Relaxed structures from a DFT study of the ligand transfer O* + SOCl2 → O-SOCl* + Cl*, which hands Cl to a top Cu atom (originally bonded to 1 O) on bare Cu2O(111)

They can include metastable forms and reference structures, such as a clean host or a free molecule. Learned potentials proposed many of the starting structures, and made any amorphous part.

A slab (Cl2Cu64O33S), relaxed in r2SCAN+rVV10 with the first 48 atoms held:
100
Lattice="11.9648 0 0 -5.9824 10.3618 0 0 0 27.5" pbc="T T F"
O 3.5 1.739 6
O 9.482 1.739 6
O 0.509 6.92 6
O 6.491 6.92 6
Cu -1.04 2.603 6.627
Cu 4.942 2.603 6.627
Cu -4.031 7.784 6.627
Cu 1.951 7.784 6.627
Cu 3.378 0.077 6.687
Cu 9.361 0.077 6.687
Cu 2.124 2.662 6.716
Cu 8.107 2.662 6.716
Cu 0.387 5.258 6.687
Cu 6.369 5.258 6.687
Cu -0.867 7.843 6.716
Cu 5.116 7.843 6.716
O 0.505 3.472 7.111
O 6.487 3.472 7.111
O -2.486 8.653 7.111
O 3.496 8.653 7.111
Cu -2.011 4.684 7.224
Cu 3.971 4.684 7.224
Cu -5.002 9.865 7.224
Cu 0.98 9.865 7.224
O -0.15 0.395 8.472
O 5.833 0.395 8.472
O -3.141 5.576 8.472
O 2.841 5.576 8.472
Cu 0.05 3.676 8.914
Cu 6.032 3.676 8.914
Cu -2.941 8.857 8.914
Cu 3.041 8.857 8.914
Cu 1.334 1.229 9.211
Cu 4.325 1.218 9.158
Cu 7.316 1.229 9.211
Cu 10.307 1.218 9.158
Cu -1.658 6.41 9.211
Cu 1.334 6.399 9.158
Cu 4.325 6.41 9.211
Cu 7.316 6.399 9.158
Cu 2.772 3.872 9.252
Cu 8.754 3.872 9.252
Cu -0.219 9.053 9.252
Cu 5.763 9.053 9.252
O 2.842 2.11 9.836
O 8.824 2.11 9.836
O -0.149 7.291 9.836
O 5.833 7.291 9.836
O -0.202 3.715 10.746
O 5.732 3.933 10.724
O -3.262 9.016 10.741
O 2.641 9.047 10.72
Cu 7.311 4.708 11.316
Cu -1.767 9.966 11.309
Cu -0.217 2.002 11.445
Cu 1.247 4.639 11.436
Cu 4.238 4.748 11.434
Cu -3.175 7.278 11.38
Cu 2.685 7.326 11.404
Cu 4.156 9.86 11.412
Cu 1.195 9.987 11.402
Cu 5.682 2.24 11.469
Cu -1.654 4.612 11.46
Cu -4.759 9.827 11.479
Cu 8.571 2.194 11.647
Cu 2.882 1.971 11.658
Cu -0.331 7.134 11.666
Cu 5.612 7.404 11.662
O -3.137 5.541 12.018
O 2.717 5.588 12.042
O 11.658 0.283 12.13
O 5.684 0.5 12.055
O 2.921 1.831 13.483
O 8.388 2.332 13.472
Cu 7.722 5.884 13.513
O -0.492 6.935 13.498
O 5.322 7.619 13.478
Cu -0.71 9.815 13.575
Cu 10.126 2.861 13.709
Cu 8.32 0.521 13.8
Cu 1.295 2.643 13.764
Cu 4.236 3.073 13.823
Cu -0.226 5.134 13.799
Cu 3.72 8.445 13.833
Cu 2.834 0.04 13.918
Cu 11.265 0.448 13.939
Cu 6.945 3.408 13.859
Cu 2.422 5.671 13.861
Cu 0.914 8.057 13.944
Cu 7.009 8.191 13.947
Cu 5.381 5.854 13.982
Cu -2.008 7.844 13.994
O -0.239 3.397 14.297
O 2.203 9.211 14.429
O 5.468 4.167 14.55
O -3.405 8.767 14.638
O 11.136 0.348 15.777
Cl 1.911 5.886 15.865
Cl 1.596 1.69 16.642
S -0.439 1.455 16.766

A slab (Cl2Cu64O33S), relaxed in r2SCAN+rVV10 with the first 48 atoms held:
100
Lattice="11.9648 0 0 -5.9824 10.3618 0 0 0 27.5" pbc="T T F"
O 3.5 1.739 6
O 9.482 1.739 6
O 0.509 6.92 6
O 6.491 6.92 6
Cu -1.04 2.603 6.627
Cu 4.942 2.603 6.627
Cu -4.031 7.784 6.627
Cu 1.951 7.784 6.627
Cu 3.378 0.077 6.687
Cu 9.361 0.077 6.687
Cu 2.124 2.662 6.716
Cu 8.107 2.662 6.716
Cu 0.387 5.258 6.687
Cu 6.369 5.258 6.687
Cu -0.867 7.843 6.716
Cu 5.116 7.843 6.716
O 0.505 3.472 7.111
O 6.487 3.472 7.111
O -2.486 8.653 7.111
O 3.496 8.653 7.111
Cu -2.011 4.684 7.224
Cu 3.971 4.684 7.224
Cu -5.002 9.865 7.224
Cu 0.98 9.865 7.224
O -0.15 0.395 8.472
O 5.833 0.395 8.472
O -3.141 5.576 8.472
O 2.841 5.576 8.472
Cu 0.05 3.676 8.914
Cu 6.032 3.676 8.914
Cu -2.941 8.857 8.914
Cu 3.041 8.857 8.914
Cu 1.334 1.229 9.211
Cu 4.325 1.218 9.158
Cu 7.316 1.229 9.211
Cu 10.307 1.218 9.158
Cu -1.658 6.41 9.211
Cu 1.334 6.399 9.158
Cu 4.325 6.41 9.211
Cu 7.316 6.399 9.158
Cu 2.772 3.872 9.252
Cu 8.754 3.872 9.252
Cu -0.219 9.053 9.252
Cu 5.763 9.053 9.252
O 2.842 2.11 9.836
O 8.824 2.11 9.836
O -0.149 7.291 9.836
O 5.833 7.291 9.836
O -0.209 3.748 10.749
O 5.631 3.977 10.706
O 2.639 9.079 10.719
O -3.197 8.962 10.751
Cu 7.247 4.697 11.279
Cu 4.248 9.845 11.263
Cu -1.733 9.967 11.308
Cu -0.168 2.011 11.388
Cu 5.629 2.281 11.438
Cu -1.696 4.599 11.443
Cu 1.238 4.708 11.404
Cu 4.151 4.839 11.418
Cu -3.154 7.22 11.379
Cu 1.186 10.018 11.39
Cu 2.627 7.386 11.466
Cu -4.691 9.795 11.454
Cu 2.748 1.956 11.663
Cu 8.535 2.224 11.661
Cu -0.282 7.119 11.66
Cu 5.566 7.447 11.66
O 11.741 0.287 12.05
O 8.774 5.487 12.032
O 5.689 0.553 12.058
O 2.655 5.667 12.141
Cu 10.495 0.635 13.432
Cu 7.589 5.896 13.443
O 2.7 1.825 13.506
O 8.182 2.45 13.482
O -0.386 6.94 13.498
O 5.242 7.736 13.477
Cu -0.757 9.928 13.605
Cu 1.11 2.709 13.837
Cu 3.982 3.103 13.844
Cu 6.7 3.492 13.847
Cu -0.333 5.125 13.825
Cu 2.76 0.015 13.881
Cu 8.157 0.659 13.945
Cu 9.921 2.944 13.854
Cu 2.26 5.012 13.876
Cu 5.26 5.954 13.947
Cu -1.932 7.85 13.941
Cu 0.924 8.179 13.904
Cu 6.979 8.207 13.888
Cu 3.684 8.647 13.877
O -0.422 3.435 14.452
O 5.2 4.25 14.515
O -3.389 8.707 14.553
O 2.151 9.327 14.551
S 2.438 5.526 15.944
O 3.568 6.342 16.314
Cl 0.709 6.451 16.755
Cl 2.469 3.812 17.139

A slab (Cl2Cu64O33S), relaxed in r2SCAN+rVV10 with the first 48 atoms held:
100
Lattice="11.9648 0 0 -5.9824 10.3618 0 0 0 27.5" pbc="T T F"
O 3.5 1.739 6
O 9.482 1.739 6
O 0.509 6.92 6
O 6.491 6.92 6
Cu -1.04 2.603 6.627
Cu 4.942 2.603 6.627
Cu -4.031 7.784 6.627
Cu 1.951 7.784 6.627
Cu 3.378 0.077 6.687
Cu 9.361 0.077 6.687
Cu 2.124 2.662 6.716
Cu 8.107 2.662 6.716
Cu 0.387 5.258 6.687
Cu 6.369 5.258 6.687
Cu -0.867 7.843 6.716
Cu 5.116 7.843 6.716
O 0.505 3.472 7.111
O 6.487 3.472 7.111
O -2.486 8.653 7.111
O 3.496 8.653 7.111
Cu -2.011 4.684 7.224
Cu 3.971 4.684 7.224
Cu -5.002 9.865 7.224
Cu 0.98 9.865 7.224
O -0.15 0.395 8.472
O 5.833 0.395 8.472
O -3.141 5.576 8.472
O 2.841 5.576 8.472
Cu 0.05 3.676 8.914
Cu 6.032 3.676 8.914
Cu -2.941 8.857 8.914
Cu 3.041 8.857 8.914
Cu 1.334 1.229 9.211
Cu 4.325 1.218 9.158
Cu 7.316 1.229 9.211
Cu 10.307 1.218 9.158
Cu -1.658 6.41 9.211
Cu 1.334 6.399 9.158
Cu 4.325 6.41 9.211
Cu 7.316 6.399 9.158
Cu 2.772 3.872 9.252
Cu 8.754 3.872 9.252
Cu -0.219 9.053 9.252
Cu 5.763 9.053 9.252
O 2.842 2.11 9.836
O 8.824 2.11 9.836
O -0.149 7.291 9.836
O 5.833 7.291 9.836
O 5.634 3.979 10.705
O 2.637 9.07 10.719
O -0.209 3.757 10.75
O -3.201 8.966 10.751
Cu 7.253 4.697 11.273
Cu 4.244 9.843 11.259
Cu -1.736 9.969 11.31
Cu -0.171 2.018 11.386
Cu 5.629 2.282 11.435
Cu -1.698 4.604 11.445
Cu 1.244 4.704 11.414
Cu 4.153 4.835 11.419
Cu -3.155 7.224 11.378
Cu 1.185 10.014 11.387
Cu 2.626 7.378 11.472
Cu -4.695 9.8 11.453
Cu 2.746 1.959 11.662
Cu 8.536 2.235 11.662
Cu -0.281 7.127 11.659
Cu 5.562 7.454 11.66
O 11.735 0.293 12.044
O 8.773 5.493 12.037
O 5.69 0.554 12.054
O 2.661 5.66 12.156
Cu 10.475 0.66 13.409
Cu 7.554 5.91 13.42
O 2.693 1.833 13.504
O 8.175 2.481 13.482
O -0.383 6.95 13.497
O 5.223 7.753 13.473
Cu -0.758 9.938 13.607
Cu 1.11 2.731 13.836
Cu 3.973 3.113 13.841
Cu 6.687 3.515 13.846
Cu -0.32 5.137 13.834
Cu 2.753 0.021 13.872
Cu 8.145 0.689 13.943
Cu 9.916 2.97 13.854
Cu 2.256 5.055 13.909
Cu 5.229 5.969 13.948
Cu -1.934 7.858 13.931
Cu 0.921 8.193 13.911
Cu 6.963 8.219 13.879
Cu 3.665 8.669 13.872
O -0.425 3.446 14.458
O 5.184 4.265 14.517
O -3.399 8.709 14.536
O 2.134 9.358 14.55
S 2.307 5.303 16.027
Cl 0.615 6.355 16.734
Cl 3.795 6.697 16.68
O 2.456 4.128 16.84

A slab (Cl2Cu64O33S), relaxed in r2SCAN+rVV10 with the first 48 atoms held:
100
Lattice="11.9648 0 0 -5.9824 10.3618 0 0 0 27.5" pbc="T T F"
O 3.5 1.739 6
O 9.482 1.739 6
O 0.509 6.92 6
O 6.491 6.92 6
Cu -1.04 2.603 6.627
Cu 4.942 2.603 6.627
Cu -4.031 7.784 6.627
Cu 1.951 7.784 6.627
Cu 3.378 0.077 6.687
Cu 9.361 0.077 6.687
Cu 2.124 2.662 6.716
Cu 8.107 2.662 6.716
Cu 0.387 5.258 6.687
Cu 6.369 5.258 6.687
Cu -0.867 7.843 6.716
Cu 5.116 7.843 6.716
O 0.505 3.472 7.111
O 6.487 3.472 7.111
O -2.486 8.653 7.111
O 3.496 8.653 7.111
Cu -2.011 4.684 7.224
Cu 3.971 4.684 7.224
Cu -5.002 9.865 7.224
Cu 0.98 9.865 7.224
O -0.15 0.395 8.472
O 5.833 0.395 8.472
O -3.141 5.576 8.472
O 2.841 5.576 8.472
Cu 0.05 3.676 8.914
Cu 6.032 3.676 8.914
Cu -2.941 8.857 8.914
Cu 3.041 8.857 8.914
Cu 1.334 1.229 9.211
Cu 4.325 1.218 9.158
Cu 7.316 1.229 9.211
Cu 10.307 1.218 9.158
Cu -1.658 6.41 9.211
Cu 1.334 6.399 9.158
Cu 4.325 6.41 9.211
Cu 7.316 6.399 9.158
Cu 2.772 3.872 9.252
Cu 8.754 3.872 9.252
Cu -0.219 9.053 9.252
Cu 5.763 9.053 9.252
O 2.842 2.11 9.836
O 8.824 2.11 9.836
O -0.149 7.291 9.836
O 5.833 7.291 9.836
O -0.299 3.74 10.732
O 5.628 4.005 10.675
O 2.689 9.106 10.722
O -3.122 8.923 10.751
Cu 4.302 9.843 11.287
Cu -1.704 9.973 11.342
Cu -0.158 2.009 11.404
Cu -1.785 4.598 11.443
Cu 1.178 4.645 11.4
Cu 2.68 7.405 11.431
Cu 1.236 10.048 11.382
Cu 5.653 2.353 11.517
Cu 4.179 4.832 11.497
Cu -3.205 7.22 11.478
Cu -4.617 9.75 11.46
Cu 7.101 4.718 11.552
Cu 2.848 1.953 11.674
Cu 8.585 2.087 11.666
Cu -0.197 7.077 11.664
Cu 5.699 7.351 11.668
O -0.145 0.261 12.021
O 5.73 0.593 12.018
O 2.6 5.666 12.03
O 8.681 5.481 12.117
O 2.997 1.828 13.502
O 8.309 2.099 13.495
O -0.164 6.809 13.498
O 5.571 7.392 13.488
Cu -0.373 9.795 13.517
Cu 10.739 0.342 13.577
Cu 4.303 3.263 13.563
Cu 6.752 3.255 13.592
Cu 5.493 5.422 13.596
Cu 1.306 2.565 13.723
Cu 7.265 8.094 13.722
Cu 3.042 0.011 13.784
Cu 10.042 2.674 13.798
Cu -0.256 4.984 13.768
Cu 2.827 5.21 13.796
Cu 8.364 0.316 13.95
Cu -2.983 5.249 13.926
Cu -1.674 7.792 13.897
Cu 1.193 7.976 13.935
Cu 4.02 8.307 13.867
O -0.28 3.245 14.253
O -3.136 8.69 14.404
O 2.511 9 14.589
O 6.558 3.206 15.616
O 6.122 5.603 15.573
Cl 3.176 4.349 15.671
Cl 9.085 4.972 16.018
S 6.622 4.475 16.37

A slab (Cl2Cu64O33S), relaxed in r2SCAN+rVV10 with the first 48 atoms held:
100
Lattice="11.9648 0 0 -5.9824 10.3618 0 0 0 27.5" pbc="T T F"
O 3.5 1.739 6
O 9.482 1.739 6
O 0.509 6.92 6
O 6.491 6.92 6
Cu -1.04 2.603 6.627
Cu 4.942 2.603 6.627
Cu -4.031 7.784 6.627
Cu 1.951 7.784 6.627
Cu 3.378 0.077 6.687
Cu 9.361 0.077 6.687
Cu 2.124 2.662 6.716
Cu 8.107 2.662 6.716
Cu 0.387 5.258 6.687
Cu 6.369 5.258 6.687
Cu -0.867 7.843 6.716
Cu 5.116 7.843 6.716
O 0.505 3.472 7.111
O 6.487 3.472 7.111
O -2.486 8.653 7.111
O 3.496 8.653 7.111
Cu -2.011 4.684 7.224
Cu 3.971 4.684 7.224
Cu -5.002 9.865 7.224
Cu 0.98 9.865 7.224
O -0.15 0.395 8.472
O 5.833 0.395 8.472
O -3.141 5.576 8.472
O 2.841 5.576 8.472
Cu 0.05 3.676 8.914
Cu 6.032 3.676 8.914
Cu -2.941 8.857 8.914
Cu 3.041 8.857 8.914
Cu 1.334 1.229 9.211
Cu 4.325 1.218 9.158
Cu 7.316 1.229 9.211
Cu 10.307 1.218 9.158
Cu -1.658 6.41 9.211
Cu 1.334 6.399 9.158
Cu 4.325 6.41 9.211
Cu 7.316 6.399 9.158
Cu 2.772 3.872 9.252
Cu 8.754 3.872 9.252
Cu -0.219 9.053 9.252
Cu 5.763 9.053 9.252
O 2.842 2.11 9.836
O 8.824 2.11 9.836
O -0.149 7.291 9.836
O 5.833 7.291 9.836
O -0.16 3.749 10.74
O 5.765 3.923 10.734
O -3.371 9.02 10.712
O 2.671 9.117 10.695
Cu 5.695 2.208 11.426
Cu -1.604 4.645 11.449
Cu 1.287 4.688 11.417
Cu 7.329 4.709 11.36
Cu 4.282 4.774 11.443
Cu -3.175 7.292 11.356
Cu 2.692 7.408 11.425
Cu -1.884 9.867 11.427
Cu -4.816 9.865 11.521
Cu 1.178 9.925 11.464
Cu -0.219 2.086 11.555
Cu 4.109 9.93 11.556
Cu 2.838 2.059 11.664
Cu 8.76 2.212 11.67
Cu -0.268 7.389 11.671
Cu 5.649 7.383 11.664
O 5.597 0.444 11.982
O -3.095 5.55 11.984
O 2.754 5.638 12.021
O 11.637 0.361 12.223
Cu 8.544 0.312 13.545
O 2.904 2.047 13.497
O 8.698 2.265 13.501
O -0.32 7.468 13.504
O 5.38 7.538 13.483
Cu 7.951 5.998 13.569
Cu 1.304 8.538 13.637
Cu 3.715 8.513 13.627
Cu 1.352 3.01 13.69
Cu -0.186 5.64 13.668
Cu 2.728 0.245 13.801
Cu 6.053 0.402 13.761
Cu -1.646 3.089 13.752
Cu 4.399 3.08 13.781
Cu 7.211 3.313 13.822
Cu 2.552 6.228 13.76
Cu -1.991 8.157 13.825
Cu 5.582 5.762 13.908
Cu 7.02 8.228 13.91
Cu 11.115 0.256 13.986
O -0.102 3.926 14.182
O 5.72 4.078 14.485
O -3.44 8.967 14.518
Cl 2.587 7.425 15.512
Cl 6.959 0.276 15.647
O 10.785 0.179 15.807
O 10.231 2.571 16.115
S 9.999 1.208 16.583

A slab (Cl2Cu64O33S), relaxed in r2SCAN+rVV10 with the first 48 atoms held:
100
Lattice="11.9648 0 0 -5.9824 10.3618 0 0 0 27.5" pbc="T T F"
O 3.5 1.739 6
O 9.482 1.739 6
O 0.509 6.92 6
O 6.491 6.92 6
Cu -1.04 2.603 6.627
Cu 4.942 2.603 6.627
Cu -4.031 7.784 6.627
Cu 1.951 7.784 6.627
Cu 3.378 0.077 6.687
Cu 9.361 0.077 6.687
Cu 2.124 2.662 6.716
Cu 8.107 2.662 6.716
Cu 0.387 5.258 6.687
Cu 6.369 5.258 6.687
Cu -0.867 7.843 6.716
Cu 5.116 7.843 6.716
O 0.505 3.472 7.111
O 6.487 3.472 7.111
O -2.486 8.653 7.111
O 3.496 8.653 7.111
Cu -2.011 4.684 7.224
Cu 3.971 4.684 7.224
Cu -5.002 9.865 7.224
Cu 0.98 9.865 7.224
O -0.15 0.395 8.472
O 5.833 0.395 8.472
O -3.141 5.576 8.472
O 2.841 5.576 8.472
Cu 0.05 3.676 8.914
Cu 6.032 3.676 8.914
Cu -2.941 8.857 8.914
Cu 3.041 8.857 8.914
Cu 1.334 1.229 9.211
Cu 4.325 1.218 9.158
Cu 7.316 1.229 9.211
Cu 10.307 1.218 9.158
Cu -1.658 6.41 9.211
Cu 1.334 6.399 9.158
Cu 4.325 6.41 9.211
Cu 7.316 6.399 9.158
Cu 2.772 3.872 9.252
Cu 8.754 3.872 9.252
Cu -0.219 9.053 9.252
Cu 5.763 9.053 9.252
O 2.842 2.11 9.836
O 8.824 2.11 9.836
O -0.149 7.291 9.836
O 5.833 7.291 9.836
O -0.168 3.754 10.741
O 5.777 3.939 10.731
O -3.365 9.007 10.715
O 2.671 9.115 10.695
Cu -3.159 7.264 11.32
Cu 5.717 2.219 11.412
Cu 1.295 4.687 11.388
Cu 7.323 4.715 11.404
Cu 4.293 4.785 11.441
Cu 2.694 7.407 11.419
Cu -1.891 9.883 11.419
Cu -1.617 4.633 11.461
Cu -4.806 9.868 11.51
Cu 1.181 9.923 11.466
Cu -0.236 2.091 11.555
Cu 4.116 9.919 11.555
Cu 2.867 2.084 11.664
Cu 8.825 2.184 11.675
Cu 5.664 7.399 11.667
Cu -0.308 7.456 11.664
O 5.597 0.454 11.957
O -3.1 5.536 12.023
O 2.754 5.637 12.007
O 11.648 0.361 12.213
O 2.956 2.111 13.496
O 8.825 2.201 13.511
O 5.407 7.549 13.489
O -0.412 7.573 13.494
Cu 8.554 0.271 13.567
Cu 8.124 6.297 13.583
Cu 3.707 8.466 13.628
Cu 6.049 0.428 13.735
Cu 1.421 3.099 13.676
Cu -0.212 5.757 13.655
Cu 2.499 6.221 13.741
Cu 1.281 8.539 13.665
Cu 2.732 0.325 13.843
Cu -1.554 3.102 13.787
Cu 4.478 3.108 13.76
Cu 7.302 3.194 13.778
Cu 5.712 5.768 13.829
Cu -2.081 8.233 13.888
Cu 11.146 0.184 13.974
Cu 6.98 8.333 13.994
O -0.034 4.039 14.102
O 5.859 4.075 14.385
O -3.493 9.082 14.62
Cl 2.554 7.394 15.505
Cl 6.918 0.214 15.625
O 10.776 0.103 15.782
O 10.478 2.563 15.947
S 10.084 1.254 16.506

A slab (Cl2Cu64O33S), relaxed in r2SCAN+rVV10 with the first 48 atoms held:
100
Lattice="11.9648 0 0 -5.9824 10.3618 0 0 0 27.5" pbc="T T F"
O 3.5 1.739 6
O 9.482 1.739 6
O 0.509 6.92 6
O 6.491 6.92 6
Cu -1.04 2.603 6.627
Cu 4.942 2.603 6.627
Cu -4.031 7.784 6.627
Cu 1.951 7.784 6.627
Cu 3.378 0.077 6.687
Cu 9.361 0.077 6.687
Cu 2.124 2.662 6.716
Cu 8.107 2.662 6.716
Cu 0.387 5.258 6.687
Cu 6.369 5.258 6.687
Cu -0.867 7.843 6.716
Cu 5.116 7.843 6.716
O 0.505 3.472 7.111
O 6.487 3.472 7.111
O -2.486 8.653 7.111
O 3.496 8.653 7.111
Cu -2.011 4.684 7.224
Cu 3.971 4.684 7.224
Cu -5.002 9.865 7.224
Cu 0.98 9.865 7.224
O -0.15 0.395 8.472
O 5.833 0.395 8.472
O -3.141 5.576 8.472
O 2.841 5.576 8.472
Cu 0.05 3.676 8.914
Cu 6.032 3.676 8.914
Cu -2.941 8.857 8.914
Cu 3.041 8.857 8.914
Cu 1.334 1.229 9.211
Cu 4.325 1.218 9.158
Cu 7.316 1.229 9.211
Cu 10.307 1.218 9.158
Cu -1.658 6.41 9.211
Cu 1.334 6.399 9.158
Cu 4.325 6.41 9.211
Cu 7.316 6.399 9.158
Cu 2.772 3.872 9.252
Cu 8.754 3.872 9.252
Cu -0.219 9.053 9.252
Cu 5.763 9.053 9.252
O 2.842 2.11 9.836
O 8.824 2.11 9.836
O -0.149 7.291 9.836
O 5.833 7.291 9.836
O -0.267 3.708 10.727
O 5.614 3.972 10.682
O -3.14 9.023 10.745
O 2.633 9.137 10.707
Cu 4.252 9.857 11.282
Cu -0.157 1.991 11.405
Cu -1.709 4.632 11.412
Cu 1.16 4.65 11.434
Cu 7.127 4.773 11.416
Cu -3.108 7.274 11.351
Cu 2.603 7.436 11.435
Cu 1.186 10.041 11.447
Cu 5.653 2.328 11.54
Cu 4.155 4.81 11.484
Cu -4.627 9.85 11.46
Cu -1.718 9.986 11.462
Cu 5.614 7.458 11.649
Cu 2.821 2.134 11.681
Cu 8.566 2.192 11.676
Cu -0.302 7.172 11.661
O 8.743 5.52 11.938
O 11.77 0.261 12.045
O 2.585 5.677 12.005
O 5.703 0.585 12.149
Cu 10.599 0.617 13.483
O 2.906 2.192 13.515
O 8.253 2.397 13.506
Cu 7.92 6.116 13.526
O -0.421 7.101 13.494
O 5.391 7.631 13.462
Cu 4.392 3.443 13.617
Cu 6.839 3.691 13.597
Cu 5.498 5.677 13.646
Cu 2.79 0.351 13.72
Cu 1.231 2.919 13.739
Cu -0.376 5.274 13.708
Cu 9.983 2.96 13.788
Cu 3.004 5.591 13.791
Cu -1.997 8.04 13.794
Cu 1.038 8.209 13.787
Cu 7.03 8.309 13.85
Cu 5.506 0.022 13.917
Cu 3.866 8.566 13.857
Cu 8.283 0.61 13.955
O -0.365 3.565 14.273
O -3.394 9.029 14.373
O 2.335 9.255 14.485
O 5.613 2.79 15.213
Cl 3.929 5.621 15.666
Cl -0.576 10.183 16.028
S 5.046 2.309 16.514
O 3.61 2.37 16.574

A slab (Cl2Cu64O33S), relaxed in r2SCAN+rVV10 with the first 48 atoms held:
100
Lattice="11.9648 0 0 -5.9824 10.3618 0 0 0 27.5" pbc="T T F"
O 3.5 1.739 6
O 9.482 1.739 6
O 0.509 6.92 6
O 6.491 6.92 6
Cu -1.04 2.603 6.627
Cu 4.942 2.603 6.627
Cu -4.031 7.784 6.627
Cu 1.951 7.784 6.627
Cu 3.378 0.077 6.687
Cu 9.361 0.077 6.687
Cu 2.124 2.662 6.716
Cu 8.107 2.662 6.716
Cu 0.387 5.258 6.687
Cu 6.369 5.258 6.687
Cu -0.867 7.843 6.716
Cu 5.116 7.843 6.716
O 0.505 3.472 7.111
O 6.487 3.472 7.111
O -2.486 8.653 7.111
O 3.496 8.653 7.111
Cu -2.011 4.684 7.224
Cu 3.971 4.684 7.224
Cu -5.002 9.865 7.224
Cu 0.98 9.865 7.224
O -0.15 0.395 8.472
O 5.833 0.395 8.472
O -3.141 5.576 8.472
O 2.841 5.576 8.472
Cu 0.05 3.676 8.914
Cu 6.032 3.676 8.914
Cu -2.941 8.857 8.914
Cu 3.041 8.857 8.914
Cu 1.334 1.229 9.211
Cu 4.325 1.218 9.158
Cu 7.316 1.229 9.211
Cu 10.307 1.218 9.158
Cu -1.658 6.41 9.211
Cu 1.334 6.399 9.158
Cu 4.325 6.41 9.211
Cu 7.316 6.399 9.158
Cu 2.772 3.872 9.252
Cu 8.754 3.872 9.252
Cu -0.219 9.053 9.252
Cu 5.763 9.053 9.252
O 2.842 2.11 9.836
O 8.824 2.11 9.836
O -0.149 7.291 9.836
O 5.833 7.291 9.836
O -0.19 3.731 10.732
O 5.763 3.939 10.721
O -3.312 8.988 10.732
O 2.628 9.064 10.71
Cu 7.342 4.679 11.348
Cu -1.814 9.957 11.273
Cu 5.691 2.238 11.447
Cu 4.26 4.742 11.417
Cu -3.161 7.248 11.371
Cu 2.659 7.343 11.398
Cu 4.141 9.891 11.407
Cu 1.166 9.992 11.39
Cu 1.253 4.607 11.509
Cu -4.773 9.85 11.488
Cu -0.251 2.095 11.608
Cu -1.59 4.597 11.566
Cu 2.793 2.042 11.666
Cu 8.685 2.217 11.668
Cu -0.405 7.155 11.662
Cu 5.574 7.413 11.657
O 5.636 0.496 12.018
O -3.101 5.508 12.037
O 2.747 5.598 12.019
O 11.649 0.324 12.137
O 2.752 2.006 13.484
O 8.589 2.377 13.489
Cu 7.777 5.998 13.509
O -0.686 6.968 13.483
O 5.24 7.585 13.475
Cu -1.518 3.051 13.603
Cu -0.885 9.933 13.584
Cu 8.315 0.556 13.708
Cu 1.048 2.988 13.679
Cu 4.202 3.11 13.75
Cu -0.146 5.102 13.662
Cu 7.064 3.372 13.774
Cu 2.304 5.447 13.803
Cu 0.727 8.122 13.824
Cu 3.619 8.418 13.756
Cu 2.697 0.2 13.878
Cu 11.043 0.465 13.87
Cu 5.413 5.801 13.903
Cu -2.179 7.933 13.945
Cu 6.904 8.236 13.932
O 2.084 9.215 14.268
O 5.549 4.102 14.433
O -3.541 8.919 14.593
O -1.542 3.12 15.65
Cl 1.28 5.512 15.638
O 10.653 0.673 15.698
Cl 1.146 2.107 16
S -1.063 1.958 16.428
